Relaxed structures from a DFT study of interstitial C in AlN (P63mc)

They can include metastable forms and reference structures, such as a clean host or a free molecule. Learned potentials proposed many of the starting structures, and made any amorphous part.

A periodic cell (Al150CN150, charge +2), relaxed in r2SCAN:
301
Lattice="15.5355 0 0 -7.7677 13.4541 0 0 0 14.9367" pbc="T T T"
Al -0.006 1.79 0.001
Al 9.326 1.79 0.001
Al 12.428 1.794 -0.001
Al -1.56 4.482 0.001
Al 10.88 4.482 0.001
Al -3.108 7.177 0
Al -4.657 9.869 0
Al -1.558 9.869 0
Al -6.213 12.556 0
Al -3.108 12.552 0
Al -0.002 12.556 0
Al 3.106 12.564 0.001
Al 6.214 12.564 0.001
Al 4.66 6.279 1.719
N 4.66 4.414 1.795
N 3.045 7.211 1.795
N 6.275 7.211 1.795
N -0.001 1.795 1.902
N 3.103 1.788 1.902
N 6.217 1.788 1.902
N 9.321 1.795 1.902
N 12.428 1.794 1.899
N -1.554 4.484 1.902
N 1.559 4.489 1.9
N 7.761 4.489 1.9
N 10.873 4.484 1.902
N -3.108 7.177 1.9
N -0.008 7.175 1.902
N 9.328 7.175 1.902
N -4.66 9.867 1.902
N -1.555 9.867 1.902
N 1.55 9.873 1.902
N 4.66 9.859 1.9
N 7.77 9.873 1.902
N -6.214 12.557 1.9
N -3.108 12.556 1.902
N -0.002 12.557 1.9
N 3.108 12.557 1.902
N 6.212 12.557 1.902
Al 1.546 0.892 2.485
Al 4.66 0.891 2.485
Al 7.774 0.892 2.485
Al 10.877 0.899 2.488
Al 13.978 0.899 2.488
Al -0.003 3.586 2.487
Al 3.104 3.577 2.466
Al 6.215 3.577 2.466
Al 9.323 3.586 2.487
Al 12.428 3.585 2.488
Al -1.562 6.275 2.485
Al 1.543 6.282 2.466
Al 7.777 6.282 2.466
Al 10.882 6.275 2.485
Al -3.108 8.97 2.488
Al -0.006 8.973 2.485
Al 3.098 8.976 2.466
Al 6.222 8.976 2.466
Al 9.326 8.973 2.485
Al -4.661 11.66 2.488
Al -1.554 11.66 2.488
Al 1.552 11.669 2.485
Al 4.66 11.663 2.487
Al 7.768 11.669 2.485
C 4.66 6.279 3.645
N 1.544 0.894 4.386
N 4.66 0.901 4.392
N 7.776 0.894 4.386
N 10.876 0.898 4.388
N 13.979 0.898 4.388
N 0.006 3.592 4.391
N 3.109 3.586 4.388
N 6.211 3.586 4.388
N 9.314 3.592 4.391
N 12.428 3.585 4.388
N -1.561 6.272 4.386
N 1.552 6.282 4.388
N 7.768 6.282 4.388
N 10.881 6.272 4.386
N -3.108 8.968 4.389
N 0.003 8.968 4.392
N 3.103 8.968 4.388
N 6.217 8.968 4.388
N 9.317 8.968 4.392
N -4.663 11.661 4.389
N -1.553 11.661 4.389
N 1.555 11.67 4.386
N 4.66 11.652 4.391
N 7.765 11.67 4.386
N 4.66 6.279 4.828
Al -0.007 1.793 4.979
Al 3.087 1.76 4.979
Al 6.233 1.76 4.979
Al 9.327 1.793 4.979
Al 12.428 1.794 4.979
Al -1.559 4.48 4.979
Al 1.544 4.48 4.996
Al 7.776 4.48 4.996
Al 10.879 4.48 4.979
Al -3.108 7.176 4.979
Al -0.04 7.176 4.979
Al 9.36 7.176 4.979
Al -4.656 9.869 4.979
Al -1.559 9.869 4.979
Al 1.533 9.9 4.979
Al 4.66 9.877 4.996
Al 7.787 9.9 4.979
Al -6.214 12.557 4.979
Al -3.108 12.552 4.979
Al -0.001 12.557 4.979
Al 3.109 12.564 4.979
Al 6.211 12.564 4.979
Al 4.66 4.204 5.135
Al 2.864 7.316 5.135
Al 6.456 7.316 5.135
N 0 1.794 6.877
N 3.105 1.799 6.879
N 6.215 1.799 6.879
N 9.32 1.794 6.877
N 12.428 1.794 6.878
N -1.554 4.485 6.877
N 1.558 4.488 6.895
N 7.762 4.488 6.895
N 10.874 4.485 6.877
N -3.108 7.176 6.876
N 0.003 7.172 6.879
N 9.317 7.172 6.879
N -4.662 9.866 6.876
N -1.553 9.866 6.876
N 1.558 9.865 6.879
N 4.66 9.86 6.895
N 7.762 9.865 6.879
N -6.214 12.557 6.876
N -3.108 12.558 6.876
N -0.001 12.557 6.876
N 3.106 12.557 6.877
N 6.214 12.557 6.877
N 4.66 4.463 6.952
N 3.088 7.187 6.952
N 6.232 7.186 6.952
Al 1.547 0.893 7.471
Al 4.66 0.892 7.472
Al 7.773 0.893 7.471
Al 10.876 0.898 7.47
Al 13.979 0.898 7.47
Al -0.011 3.582 7.473
Al 3.081 3.569 7.525
Al 6.239 3.569 7.525
Al 9.331 3.582 7.473
Al 12.428 3.586 7.47
Al -1.561 6.276 7.471
Al 1.524 6.266 7.525
Al 4.66 6.279 7.523
Al 7.796 6.266 7.525
Al 10.881 6.276 7.471
Al -3.108 8.97 7.469
Al -0.005 8.972 7.472
Al 3.103 9.001 7.525
Al 6.217 9.001 7.525
Al 9.325 8.972 7.472
Al -4.661 11.66 7.469
Al -1.555 11.66 7.469
Al 1.552 11.668 7.471
Al 4.66 11.672 7.473
Al 7.768 11.668 7.471
N 1.552 0.897 9.367
N 4.66 0.896 9.367
N 7.768 0.897 9.367
N 10.874 0.897 9.367
N 13.981 0.897 9.367
N -0.003 3.586 9.368
N 3.105 3.586 9.406
N 6.215 3.586 9.406
N 9.323 3.586 9.368
N 12.428 3.588 9.367
N -1.555 6.278 9.367
N 1.55 6.278 9.406
N 4.66 6.279 9.406
N 7.77 6.278 9.406
N 10.875 6.278 9.367
N -3.108 8.969 9.367
N -0.001 8.97 9.367
N 3.106 8.972 9.406
N 6.214 8.972 9.406
N 9.321 8.97 9.367
N -4.661 11.66 9.367
N -1.554 11.66 9.367
N 1.553 11.661 9.367
N 4.66 11.663 9.368
N 7.767 11.661 9.367
Al -0.003 1.791 9.96
Al 3.105 1.778 9.968
Al 6.215 1.778 9.968
Al 9.323 1.791 9.96
Al 12.428 1.794 9.959
Al -1.558 4.484 9.96
Al 1.538 4.476 9.976
Al 4.66 4.481 9.995
Al 7.782 4.476 9.976
Al 10.878 4.484 9.96
Al -3.108 7.177 9.959
Al -0.015 7.182 9.968
Al 3.103 7.177 9.995
Al 6.217 7.177 9.995
Al 9.335 7.182 9.968
Al -4.658 9.868 9.959
Al -1.558 9.868 9.959
Al 1.54 9.876 9.968
Al 4.66 9.883 9.976
Al 7.78 9.876 9.968
Al -6.213 12.556 9.959
Al -3.108 12.553 9.959
Al -0.002 12.556 9.959
Al 3.105 12.561 9.96
Al 6.215 12.561 9.96
N -0.001 1.792 11.859
N 3.106 1.782 11.859
N 6.214 1.782 11.859
N 9.321 1.792 11.859
N 12.428 1.794 11.858
N -1.556 4.485 11.859
N 1.542 4.479 11.863
N 4.66 4.489 11.907
N 7.778 4.479 11.863
N 10.876 4.485 11.859
N -3.108 7.177 11.857
N -0.011 7.182 11.859
N 3.11 7.174 11.907
N 6.21 7.174 11.907
N 9.331 7.181 11.859
N -4.659 9.868 11.858
N -1.556 9.868 11.858
N 1.543 9.873 11.859
N 4.66 9.879 11.863
N 7.777 9.873 11.859
N -6.213 12.556 11.857
N -3.108 12.555 11.858
N -0.002 12.556 11.857
N 3.105 12.559 11.859
N 6.215 12.559 11.859
Al 1.548 0.891 12.449
Al 7.772 0.891 12.449
Al 10.876 0.898 12.448
Al 13.98 0.898 12.448
Al 3.085 3.569 12.432
Al 6.235 3.569 12.432
Al 12.428 3.586 12.448
Al -1.562 6.277 12.449
Al 1.526 6.269 12.432
Al 7.794 6.269 12.432
Al 10.882 6.277 12.449
Al -3.108 8.97 12.447
Al 3.101 8.998 12.432
Al 6.219 8.998 12.432
Al -4.661 11.66 12.447
Al -1.555 11.66 12.447
Al 1.55 11.668 12.449
Al 7.77 11.668 12.449
Al 4.66 0.888 12.451
Al -0.013 3.581 12.452
Al 9.333 3.581 12.452
Al 4.66 6.279 12.483
Al -0.008 8.974 12.451
Al 9.328 8.974 12.451
Al 4.66 11.674 12.452
N 1.546 0.892 14.348
N 7.774 0.892 14.348
N 10.876 0.898 14.348
N 13.98 0.898 14.348
N 3.077 3.563 14.323
N 6.243 3.563 14.323
N 12.428 3.586 14.348
N -1.562 6.276 14.348
N 1.516 6.266 14.323
N 7.804 6.266 14.323
N 10.882 6.276 14.348
N -3.108 8.969 14.348
N 3.099 9.008 14.323
N 6.221 9.008 14.323
N -4.661 11.66 14.348
N -1.554 11.66 14.348
N 1.552 11.669 14.348
N 7.768 11.669 14.348
N 4.66 0.896 14.352
N -0.008 3.583 14.351
N 9.328 3.583 14.351
N -0.002 8.97 14.352
N 9.322 8.97 14.352
N 4.66 11.669 14.351
N 4.66 6.279 14.483
Al 4.66 4.371 14.834
Al 3.008 7.233 14.834
Al 6.312 7.233 14.834
Al 3.096 1.772 14.935
Al 6.224 1.772 14.935
Al 1.538 4.476 14.928
Al 7.782 4.476 14.928
Al -0.025 7.177 14.935
Al 9.345 7.177 14.935
Al 1.539 9.886 14.935
Al 4.66 9.883 14.928
Al 7.781 9.886 14.935

A periodic cell (Al150CN150, charge +1, net moment 1 μB), relaxed in r2SCAN:
301
Lattice="15.5355 0 0 -7.7677 13.4541 0 0 0 14.9367" pbc="T T T"
Al -1.553 4.487 -0.001
Al 4.663 4.478 0.001
Al 10.877 4.487 0.003
Al -3.105 7.175 -0.001
Al -0.002 7.175 -0.001
Al 6.212 7.176 -0.001
Al 4.658 9.865 -0.001
Al -0.005 12.563 0.001
Al 3.106 12.556 -0.001
N 5.784 1.546 1.455
N -0.02 1.8 1.893
N 3.032 1.79 1.882
N 9.409 1.8 1.897
N 12.455 1.802 1.895
N -1.548 4.491 1.899
N 1.56 4.486 1.9
N 4.665 4.507 1.915
N 10.886 4.492 1.905
N 7.817 4.558 1.897
N -3.099 7.178 1.899
N 0.001 7.176 1.9
N 3.098 7.183 1.897
N 6.215 7.181 1.906
N 9.342 7.195 1.895
N -4.666 9.847 1.893
N -1.55 9.872 1.9
N 1.555 9.855 1.897
N 4.659 9.866 1.901
N 7.766 9.864 1.899
N -3.148 12.495 1.882
N -6.225 12.551 1.896
N 0.021 12.551 1.915
N 3.112 12.556 1.906
N 6.211 12.557 1.899
C 6.625 2.032 2.223
Al 4.417 0.757 2.51
Al 1.495 0.89 2.486
Al 10.946 0.895 2.495
Al 13.985 0.895 2.49
Al 0 3.592 2.486
Al 3.105 3.588 2.493
Al 9.343 3.601 2.502
Al 12.44 3.594 2.489
Al -1.55 6.281 2.489
Al 1.55 6.28 2.489
Al 4.641 6.316 2.494
Al 7.801 6.342 2.495
Al 10.886 6.286 2.489
Al -3.104 8.968 2.486
Al -0.001 8.966 2.489
Al 3.107 8.97 2.491
Al 6.212 8.977 2.492
Al 9.321 8.974 2.49
Al -4.696 11.614 2.486
Al 1.576 11.625 2.494
Al -1.555 11.659 2.493
Al 4.666 11.655 2.492
Al 7.757 11.655 2.488
Al 8.062 0.778 2.645
Al 6.258 3.903 2.645
N 1.558 0.898 4.386
N 4.677 0.907 4.357
N 10.888 0.899 4.396
N 13.988 0.896 4.39
N 0.003 3.588 4.386
N 3.114 3.591 4.394
N 9.323 3.589 4.405
N 12.433 3.589 4.39
N -1.551 6.28 4.389
N 1.556 6.281 4.389
N 4.66 6.288 4.395
N 7.776 6.29 4.396
N 10.878 6.283 4.39
N -3.106 8.972 4.386
N 0.002 8.971 4.389
N 3.109 8.971 4.39
N 6.215 8.973 4.391
N 9.323 8.976 4.39
N -4.658 11.665 4.386
N -1.547 11.666 4.394
N 1.56 11.656 4.395
N 4.664 11.66 4.391
N 7.768 11.661 4.387
N 7.821 0.873 4.486
N 6.22 3.646 4.486
Al 0.001 1.798 4.981
Al 3.104 1.804 4.988
Al 6.237 1.808 4.99
Al 9.365 1.81 5.038
Al 12.443 1.798 4.988
Al -1.549 4.488 4.98
Al 1.55 4.489 4.979
Al 4.637 4.512 5.029
Al 7.803 4.515 5.038
Al 10.888 4.493 4.984
Al -3.102 7.178 4.98
Al 0.001 7.176 4.981
Al 3.103 7.183 4.986
Al 6.216 7.184 4.988
Al 9.332 7.187 4.988
Al -4.657 9.866 4.981
Al -1.552 9.862 4.979
Al 1.557 9.86 4.986
Al 4.662 9.867 4.984
Al 7.768 9.869 4.982
Al 0.011 12.524 5.029
Al -6.217 12.556 4.978
Al -3.1 12.55 4.988
Al 3.115 12.555 4.988
Al 6.216 12.557 4.982
N 0.001 1.796 6.876
N 3.113 1.794 6.88
N 6.217 1.796 6.884
N 9.335 1.801 6.918
N 12.433 1.796 6.884
N -1.551 4.487 6.878
N 1.552 4.487 6.876
N 4.654 4.493 6.91
N 7.781 4.493 6.918
N 10.881 4.489 6.883
N -3.105 7.177 6.878
N 0.001 7.177 6.879
N 3.107 7.178 6.883
N 6.215 7.177 6.885
N 9.325 7.179 6.884
N -4.658 9.867 6.876
N -1.553 9.865 6.876
N 1.555 9.865 6.883
N 4.66 9.867 6.882
N 7.768 9.867 6.879
N 0.004 12.548 6.91
N -6.215 12.557 6.872
N -3.105 12.563 6.88
N 3.109 12.558 6.885
N 6.215 12.558 6.879
Al 1.55 0.894 7.462
Al 4.664 0.899 7.48
Al 7.773 0.896 7.481
Al 10.889 0.893 7.486
Al 13.985 0.897 7.471
Al -0.001 3.59 7.469
Al 3.099 3.592 7.475
Al 6.216 3.593 7.481
Al 9.337 3.597 7.496
Al 12.434 3.591 7.474
Al -1.552 6.28 7.47
Al 1.553 6.28 7.472
Al 4.659 6.291 7.483
Al 7.771 6.293 7.486
Al 10.88 6.283 7.474
Al -3.106 8.968 7.469
Al 0.001 8.968 7.472
Al 3.108 8.97 7.475
Al 6.215 8.973 7.473
Al 9.322 8.973 7.471
Al -4.665 11.659 7.462
Al -1.554 11.651 7.475
Al 1.563 11.653 7.484
Al 4.664 11.659 7.473
Al 7.766 11.66 7.468
N 1.544 0.893 9.355
N 4.659 0.896 9.382
N 7.765 0.898 9.384
N 10.88 0.893 9.378
N 13.98 0.896 9.368
N -0.001 3.589 9.367
N 3.1 3.592 9.364
N 6.214 3.586 9.384
N 9.328 3.592 9.384
N 12.429 3.589 9.372
N -1.554 6.279 9.369
N 1.553 6.28 9.37
N 4.66 6.285 9.376
N 7.767 6.286 9.378
N 10.875 6.28 9.372
N -3.108 8.968 9.367
N 0 8.969 9.37
N 3.106 8.969 9.373
N 6.212 8.97 9.371
N 9.319 8.969 9.368
N -4.669 11.655 9.355
N -1.554 11.652 9.364
N 1.558 11.657 9.376
N 4.66 11.659 9.371
N 7.764 11.659 9.366
Al 3.087 1.8 9.935
Al 4.651 4.491 9.95
Al -3.113 12.537 9.935
Al 0 12.547 9.95
Al -6.22 12.555 9.949
Al -0.005 1.795 9.954
Al 6.213 1.794 9.969
Al 9.33 1.796 9.956
Al 12.432 1.795 9.962
Al -1.553 4.486 9.96
Al 1.547 4.488 9.96
Al 7.774 4.492 9.956
Al 10.881 4.489 9.967
Al -3.106 7.176 9.96
Al -0.001 7.175 9.96
Al 3.104 7.178 9.964
Al 6.212 7.181 9.966
Al 9.324 7.178 9.962
Al -4.663 9.862 9.954
Al -1.554 9.86 9.96
Al 1.553 9.863 9.964
Al 4.66 9.866 9.961
Al 7.766 9.866 9.958
Al 3.11 12.554 9.966
Al 6.213 12.556 9.958
N 3.071 1.804 11.821
N 4.648 4.491 11.847
N -3.117 12.522 11.821
N -0.002 12.544 11.847
N -6.221 12.554 11.849
N -0.012 1.795 11.852
N 6.202 1.788 11.898
N 9.329 1.797 11.853
N 12.427 1.796 11.86
N -1.555 4.486 11.859
N 1.548 4.487 11.859
N 7.774 4.491 11.853
N 10.876 4.486 11.865
N -3.107 7.174 11.859
N -0.002 7.175 11.859
N 3.103 7.176 11.863
N 6.21 7.175 11.864
N 9.322 7.174 11.86
N -4.666 9.856 11.852
N -1.555 9.861 11.859
N 1.552 9.863 11.863
N 4.658 9.865 11.86
N 7.764 9.864 11.857
N 3.104 12.555 11.864
N 6.209 12.556 11.857
Al 4.594 0.859 12.346
Al 1.533 0.893 12.434
Al 7.797 0.876 12.406
Al 10.881 0.895 12.446
Al 13.977 0.895 12.444
Al -0.005 3.588 12.445
Al 3.099 3.588 12.438
Al 6.21 3.624 12.406
Al 9.324 3.59 12.447
Al 12.43 3.589 12.449
Al -1.554 6.279 12.447
Al 1.549 6.279 12.449
Al 4.655 6.282 12.449
Al 7.768 6.285 12.446
Al 10.876 6.28 12.449
Al -3.11 8.966 12.445
Al -0.002 8.966 12.449
Al 3.106 8.969 12.449
Al 6.211 8.97 12.449
Al 9.316 8.967 12.444
Al -4.675 11.645 12.434
Al -1.558 11.654 12.438
Al 1.553 11.654 12.449
Al 4.659 11.658 12.449
Al 7.761 11.657 12.443
N 4.558 0.838 14.208
N 1.526 0.889 14.334
N 7.772 0.892 14.311
N 10.873 0.895 14.346
N 13.973 0.893 14.342
N -0.001 3.587 14.347
N 3.11 3.582 14.347
N 6.212 3.594 14.311
N 12.428 3.589 14.35
N -1.554 6.279 14.347
N 1.552 6.277 14.349
N 7.765 6.279 14.346
N 10.875 6.278 14.35
N -3.108 8.969 14.346
N -0.003 8.97 14.349
N 3.105 8.969 14.348
N 6.209 8.967 14.349
N 9.313 8.965 14.342
N -4.682 11.641 14.334
N -1.558 11.667 14.347
N 4.655 11.658 14.349
N 7.757 11.654 14.343
N 9.318 3.586 14.353
N 4.659 6.272 14.353
N 1.547 11.663 14.353
Al 6.136 1.749 14.531
Al -0.016 1.794 14.928
Al 3.077 1.781 14.901
Al 9.324 1.792 14.927
Al 12.429 1.795 14.931
Al 1.552 4.484 14.935
Al 7.768 4.489 14.927
Al 3.103 7.176 14.932
Al 9.323 7.176 14.931
Al -4.669 9.854 14.928
Al -1.556 9.866 14.935
Al 1.551 9.863 14.932
Al 7.763 9.863 14.933
Al -6.228 12.55 14.924
Al -3.134 12.538 14.901
Al 6.208 12.556 14.933

A periodic cell (Al150CN150, net moment 2 μB), relaxed in r2SCAN:
301
Lattice="15.5355 0 0 -7.7677 13.4541 0 0 0 14.9367" pbc="T T T"
Al -1.553 4.486 0.001
Al 1.557 4.48 0
Al 4.671 4.469 0.005
Al 10.872 4.483 0.005
Al -3.106 7.176 0.001
Al -0.001 7.175 0.001
Al 6.212 7.172 0.001
Al -1.556 9.873 0
Al 4.657 9.865 0.002
Al 7.763 9.863 -0.001
Al -0.009 12.575 0.005
Al 3.103 12.558 0.001
Al 6.209 12.556 -0.001
N 5.759 1.532 1.383
N -0.021 1.798 1.895
N 3.028 1.789 1.891
N 9.397 1.791 1.901
N 12.45 1.8 1.897
N -1.55 4.489 1.901
N 1.559 4.486 1.901
N 4.669 4.504 1.916
N 10.878 4.487 1.907
N 7.803 4.553 1.901
N -3.102 7.177 1.901
N 0.001 7.176 1.901
N 3.101 7.182 1.898
N 6.214 7.182 1.906
N 9.337 7.192 1.897
N -4.668 9.847 1.895
N -1.55 9.872 1.901
N 1.555 9.858 1.898
N 4.659 9.866 1.902
N 7.764 9.864 1.9
N -6.228 12.55 1.898
N -3.151 12.492 1.891
N 0.02 12.555 1.916
N 3.113 12.555 1.906
N 6.21 12.556 1.9
C 6.47 1.942 2.403
Al 4.483 0.795 2.5
Al 1.505 0.891 2.49
Al 10.929 0.895 2.497
Al 13.983 0.895 2.491
Al 0.001 3.589 2.486
Al 3.111 3.581 2.493
Al 9.322 3.589 2.5
Al 12.434 3.592 2.49
Al -1.551 6.281 2.49
Al 1.552 6.279 2.489
Al 4.647 6.304 2.495
Al 7.793 6.327 2.497
Al 10.881 6.282 2.49
Al -3.105 8.97 2.486
Al -0.001 8.969 2.489
Al 3.106 8.969 2.491
Al 6.211 8.975 2.493
Al 9.32 8.972 2.491
Al -4.69 11.622 2.49
Al 1.568 11.636 2.495
Al -1.558 11.668 2.493
Al 4.663 11.656 2.493
Al 7.758 11.655 2.489
Al 7.995 0.815 2.645
Al 6.256 3.826 2.645
N 1.545 0.896 4.391
N 4.63 0.88 4.384
N 10.901 0.898 4.399
N 13.988 0.895 4.391
N 0.002 3.589 4.387
N 3.114 3.592 4.397
N 9.325 3.59 4.407
N 12.435 3.589 4.392
N -1.551 6.281 4.391
N 1.554 6.281 4.39
N 4.655 6.297 4.396
N 7.781 6.302 4.399
N 10.879 6.284 4.392
N -3.106 8.971 4.387
N 0.003 8.969 4.39
N 3.109 8.971 4.391
N 6.215 8.974 4.393
N 9.322 8.976 4.391
N 1.566 11.647 4.396
N -4.666 11.654 4.391
N -1.547 11.665 4.397
N 4.664 11.659 4.393
N 7.765 11.659 4.389
N 7.866 0.853 4.514
N 6.225 3.695 4.514
Al 6.239 1.809 4.863
Al -0.002 1.797 4.981
Al 3.097 1.798 4.987
Al 9.372 1.806 5.039
Al 12.445 1.798 4.988
Al -1.549 4.488 4.98
Al 1.552 4.487 4.977
Al 4.641 4.518 5.028
Al 7.803 4.524 5.039
Al 10.885 4.491 4.982
Al -3.103 7.178 4.98
Al 0.001 7.177 4.981
Al 3.103 7.184 4.985
Al 6.216 7.183 4.987
Al 9.332 7.189 4.988
Al -4.659 9.864 4.981
Al -1.552 9.864 4.977
Al 1.558 9.859 4.985
Al 4.661 9.867 4.983
Al 7.768 9.868 4.982
Al -3.109 12.547 4.987
Al 0.019 12.524 5.028
Al -6.218 12.555 4.977
Al 3.114 12.556 4.987
Al 6.215 12.557 4.982
N 6.217 1.796 6.832
N -0.001 1.797 6.878
N 3.104 1.797 6.882
N 9.346 1.807 6.921
N 12.436 1.797 6.886
N -1.551 4.487 6.88
N 1.549 4.489 6.876
N 4.647 4.5 6.912
N 7.791 4.5 6.921
N 10.885 4.491 6.882
N -3.104 7.177 6.88
N 0.001 7.176 6.88
N 3.105 7.18 6.884
N 6.216 7.179 6.886
N 9.327 7.182 6.886
N -4.659 9.864 6.878
N -1.553 9.861 6.876
N 1.556 9.863 6.884
N 4.66 9.867 6.883
N 7.768 9.867 6.881
N 0.006 12.539 6.912
N -6.218 12.556 6.873
N -3.106 12.554 6.882
N 3.11 12.558 6.886
N 6.214 12.558 6.881
Al 4.674 0.905 7.446
Al 7.765 0.902 7.444
Al 6.217 3.584 7.444
Al 1.549 0.894 7.46
Al 10.89 0.894 7.486
Al 13.986 0.897 7.472
Al 0 3.59 7.469
Al 3.098 3.593 7.47
Al 9.34 3.599 7.493
Al 12.434 3.591 7.474
Al -1.552 6.28 7.47
Al 1.553 6.28 7.471
Al 4.659 6.291 7.482
Al 7.772 6.294 7.486
Al 10.88 6.283 7.474
Al -3.106 8.969 7.469
Al 0.001 8.969 7.471
Al 3.108 8.97 7.476
Al 6.214 8.972 7.473
Al 9.323 8.973 7.472
Al -4.665 11.659 7.46
Al -1.554 11.65 7.47
Al 1.563 11.653 7.482
Al 4.663 11.66 7.473
Al 7.767 11.66 7.469
N 1.542 0.892 9.353
N 4.66 0.897 9.358
N 7.766 0.898 9.36
N 10.883 0.892 9.378
N 13.981 0.896 9.37
N -0.002 3.589 9.368
N 3.098 3.594 9.359
N 6.214 3.586 9.36
N 9.331 3.594 9.381
N 12.43 3.589 9.373
N -1.553 6.279 9.371
N 1.553 6.28 9.371
N 4.66 6.288 9.375
N 7.767 6.289 9.378
N 10.876 6.28 9.373
N -3.107 8.968 9.368
N 0 8.968 9.371
N 3.107 8.97 9.375
N 6.213 8.971 9.372
N 9.319 8.97 9.37
N -1.553 11.649 9.359
N -4.672 11.654 9.353
N 1.561 11.655 9.375
N 4.661 11.659 9.372
N 7.763 11.658 9.367
Al 3.091 1.799 9.921
Al 6.215 1.795 9.944
Al 9.327 1.795 9.943
Al 4.655 4.488 9.937
Al 7.771 4.489 9.943
Al -3.111 12.541 9.921
Al -6.218 12.555 9.95
Al -0.001 12.552 9.937
Al -0.003 1.794 9.955
Al 12.431 1.795 9.964
Al -1.553 4.486 9.961
Al 1.549 4.487 9.96
Al 10.88 4.488 9.968
Al -3.106 7.176 9.961
Al -0.001 7.176 9.961
Al 3.105 7.177 9.965
Al 6.213 7.18 9.966
Al 9.323 7.178 9.964
Al -4.663 9.864 9.955
Al -1.554 9.862 9.96
Al 1.553 9.864 9.965
Al 4.66 9.866 9.963
Al 7.766 9.866 9.959
Al 3.11 12.554 9.966
Al 6.213 12.556 9.959
N 3.07 1.805 11.805
N 9.33 1.797 11.84
N 4.649 4.49 11.836
N 7.774 4.491 11.84
N -3.116 12.52 11.805
N -0.002 12.545 11.836
N -6.22 12.554 11.849
N -0.011 1.795 11.853
N 6.204 1.789 11.865
N 12.427 1.796 11.861
N -1.555 4.486 11.861
N 1.549 4.487 11.859
N 10.876 4.486 11.866
N -3.107 7.175 11.861
N -0.001 7.175 11.861
N 3.104 7.176 11.864
N 6.211 7.175 11.864
N 9.322 7.174 11.861
N -4.665 9.857 11.853
N -1.555 9.862 11.859
N 1.552 9.864 11.864
N 4.658 9.865 11.862
N 7.764 9.864 11.858
N 3.104 12.555 11.864
N 6.21 12.556 11.858
Al 4.599 0.862 12.331
Al 1.54 0.895 12.435
Al 7.791 0.881 12.398
Al 10.875 0.897 12.446
Al 13.977 0.895 12.447
Al -0.003 3.587 12.448
Al 3.104 3.584 12.435
Al 6.211 3.617 12.398
Al 9.32 3.587 12.444
Al -1.554 6.279 12.45
Al 4.656 6.276 12.449
Al 7.768 6.28 12.446
Al -3.109 8.968 12.448
Al 9.317 8.967 12.447
Al -4.669 11.65 12.435
Al -1.559 11.66 12.435
Al 1.549 11.658 12.449
Al 7.763 11.658 12.445
Al 12.428 3.589 12.452
Al 1.551 6.278 12.451
Al 10.875 6.279 12.452
Al -0.003 8.968 12.451
Al 3.105 8.969 12.451
Al 6.211 8.968 12.451
Al 4.658 11.659 12.451
N 4.549 0.833 14.173
N 1.528 0.891 14.335
N 7.779 0.892 14.29
N 10.872 0.896 14.345
N 13.973 0.894 14.344
N -0.001 3.587 14.348
N 3.112 3.579 14.343
N 6.215 3.601 14.29
N -1.554 6.279 14.349
N 1.552 6.276 14.35
N 7.765 6.277 14.345
N -3.108 8.969 14.348
N -0.004 8.97 14.35
N 3.104 8.968 14.35
N 9.314 8.964 14.344
N -4.679 11.642 14.335
N -1.558 11.67 14.343
N 7.758 11.655 14.345
N 9.316 3.585 14.35
N 12.427 3.589 14.351
N 4.659 6.27 14.352
N 10.875 6.278 14.351
N 6.209 8.966 14.35
N 1.545 11.664 14.352
N 4.655 11.658 14.35
Al 6.136 1.749 14.566
Al -0.011 1.792 14.932
Al 3.094 1.776 14.911
Al 9.314 1.79 14.935
Al 12.426 1.794 14.934
Al 7.76 4.481 14.935
Al 3.106 7.173 14.935
Al 9.32 7.174 14.934
Al -4.668 9.858 14.932
Al 1.55 9.867 14.935
Al -6.224 12.552 14.928
Al -3.13 12.555 14.911
